Relaxed point defects in PbInBr3 (Cmcm)

Each is one defect in a periodic cell, named by the atoms that it adds and removes. Nearby atoms may have rearranged, and its site needn't be the most stable one. Unless it was free, the lattice is the bulk crystal's, which may come from another functional.

One interstitial H atom (Br30HIn10Pb10, charge +1), relaxed in r2SCAN+rVV10:
51
Lattice="0 0 11.1093 -10.9888 -6.8987 0 10.9888 -6.8987 0" pbc="T T T"
Pb -6.603 -6.853 -0.001
Pb -2.264 -6.863 0.007
Pb 10.855 -6.899 0
Pb 2.292 -6.839 0.017
H 1.027 -10.287 0.082
Br -4.546 -8.8 0.62
Br 2.208 -1.903 0.624
Br 4.391 -8.88 0.672
Br -2.242 -1.968 0.661
Br 0.146 -9.055 0.775
In 0.005 -3.43 2.684
Br -0.023 -12.691 2.78
Br -6.511 -5.852 2.795
Br 2.185 -5.767 2.796
Br 6.495 -5.811 2.789
Br -2.204 -5.733 2.776
In -4.398 -3.404 2.79
In 4.336 -3.389 2.776
In -2.298 -10.465 2.972
In 2.301 -10.458 3.164
Br -4.421 -8.936 5.028
Br -0.019 -8.908 4.979
Br -2.225 -2.056 4.973
Br 2.196 -2.05 4.979
Br 4.392 -8.952 5.111
Pb -2.236 -6.87 5.545
Pb -0.018 -0.118 5.524
Pb -6.595 -6.957 5.586
Pb 2.191 -6.862 5.594
Pb 6.574 -6.931 5.568
Br -2.216 -11.826 6.053
Br 2.164 -11.85 6.167
Br -4.416 -4.932 6.19
Br -0.012 -4.93 6.171
Br 4.389 -4.937 6.211
In -0.113 -10.292 7.995
In 4.416 -10.277 8.231
In -4.417 -10.334 8.27
Br 6.615 -8.036 8.346
Br -2.256 -7.945 8.337
In -2.165 -3.481 8.264
In 2.163 -3.476 8.339
Br -0.001 -1.109 8.341
Br -6.641 -8.042 8.358
Br 2.161 -8.012 8.359
Br -2.231 -11.774 10.451
Br 1.98 -11.573 10.468
Br -4.293 -4.92 10.497
Br -0.032 -4.929 10.542
Br 4.373 -4.876 10.484
Pb 6.571 -6.873 11.106

One interstitial H atom (Br30HIn10Pb10, charge -1), loosely relaxed in r2SCAN+rVV10:
51
Lattice="0 0 11.1093 -10.9888 -6.8987 0 10.9888 -6.8987 0" pbc="T T T"
Pb 6.644 -6.913 0.046
Pb -6.633 -6.916 0.053
Pb -2.215 -6.936 0.132
Pb 2.228 -6.93 0.127
Br -2.194 -1.992 0.5
Br 2.207 -1.994 0.504
Br 0.01 -8.883 0.762
Br -4.427 -8.834 0.784
Br 4.438 -8.835 0.77
In 0.006 -3.057 2.487
In -4.334 -3.437 2.729
In 4.349 -3.445 2.745
Br 0.007 -12.842 2.823
In -2.102 -10.531 2.797
In 2.118 -10.53 2.809
Br -6.556 -5.828 2.831
Br 6.57 -5.832 2.83
Br -2.087 -5.669 2.822
Br 2.097 -5.672 2.822
Br 0.003 -8.919 4.941
Br -2.163 -1.903 4.857
Br 2.171 -1.903 4.856
Br -4.439 -8.922 5.028
Br 4.449 -8.92 5.017
Pb -2.188 -6.926 5.542
Pb 2.195 -6.93 5.542
Pb -6.596 -6.921 5.604
Pb 6.605 -6.925 5.602
Pb 0.005 -13.787 5.694
Br -4.371 -4.908 6.094
Br 4.377 -4.91 6.091
Br -2.22 -11.744 6.212
Br 2.23 -11.74 6.208
Br 0.005 -5.045 6.315
In -4.422 -10.255 8.225
In 4.423 -10.262 8.245
Br 0.005 -1.766 8.194
In -0.002 -10.435 8.267
Br -6.73 -8.039 8.368
Br 6.733 -8.046 8.365
Br -2.464 -7.823 8.38
Br 2.468 -7.831 8.379
In -2.281 -3.773 8.495
In 2.29 -3.771 8.495
H 0.006 -12.52 8.611
Pb 0.006 -13.516 10.391
Br -2.29 -11.64 10.635
Br 2.305 -11.643 10.637
Br 0.004 -4.962 10.562
Br -4.425 -4.922 10.667
Br 4.438 -4.919 10.663

One interstitial H atom (Br30HIn10Pb10, atomic moments summing to 0.7 μB), relaxed in r2SCAN+rVV10:
51
Lattice="0 0 11.1093 -10.9888 -6.8987 0 10.9888 -6.8987 0" pbc="T T T"
Pb -2.186 -6.977 0.066
Pb 2.195 -6.974 0.063
Pb -6.589 -6.912 0.109
Pb 6.598 -6.909 0.104
Br -2.07 -1.855 0.462
Br 2.08 -1.857 0.465
Br -4.389 -8.85 0.803
Br 0.005 -8.923 0.782
Br 4.398 -8.848 0.798
In 0.004 -3.296 2.44
Br 0.006 -12.753 2.583
In -4.298 -3.457 2.673
In 4.31 -3.46 2.681
In -2.201 -10.458 2.78
In 2.213 -10.458 2.779
Br -2.14 -5.824 2.823
Br 2.151 -5.826 2.823
Br -6.461 -5.791 2.88
Br 6.473 -5.793 2.878
Br 0.005 -8.932 4.891
Br -2.223 -2.044 4.885
Br 2.234 -2.045 4.885
Br -4.44 -8.966 5.027
Br 4.45 -8.967 5.024
Pb 0.006 -0.126 5.339
Pb -6.555 -6.99 5.611
Pb 6.563 -6.993 5.61
Pb -2.185 -6.929 5.609
Pb 2.197 -6.931 5.609
Br -2.115 -11.852 6.24
Br 2.123 -11.85 6.24
Br -4.349 -4.994 6.258
Br 0.007 -5.03 6.334
Br 4.361 -4.992 6.252
In 0.003 -10.388 7.733
Br 0.005 -1.222 8.131
In -4.451 -10.424 8.308
In 4.462 -10.427 8.313
Br -2.056 -8.258 8.38
Br 2.066 -8.261 8.38
Br -6.546 -8.006 8.414
Br 6.553 -8.008 8.412
In -2.194 -3.444 8.516
In 2.203 -3.445 8.516
H 0.005 -11.743 8.981
Pb 0.004 -13.289 10.599
Br -4.36 -4.921 10.568
Br 0.004 -4.945 10.55
Br 4.37 -4.92 10.569
Br -2.467 -11.617 10.69
Br 2.476 -11.62 10.689
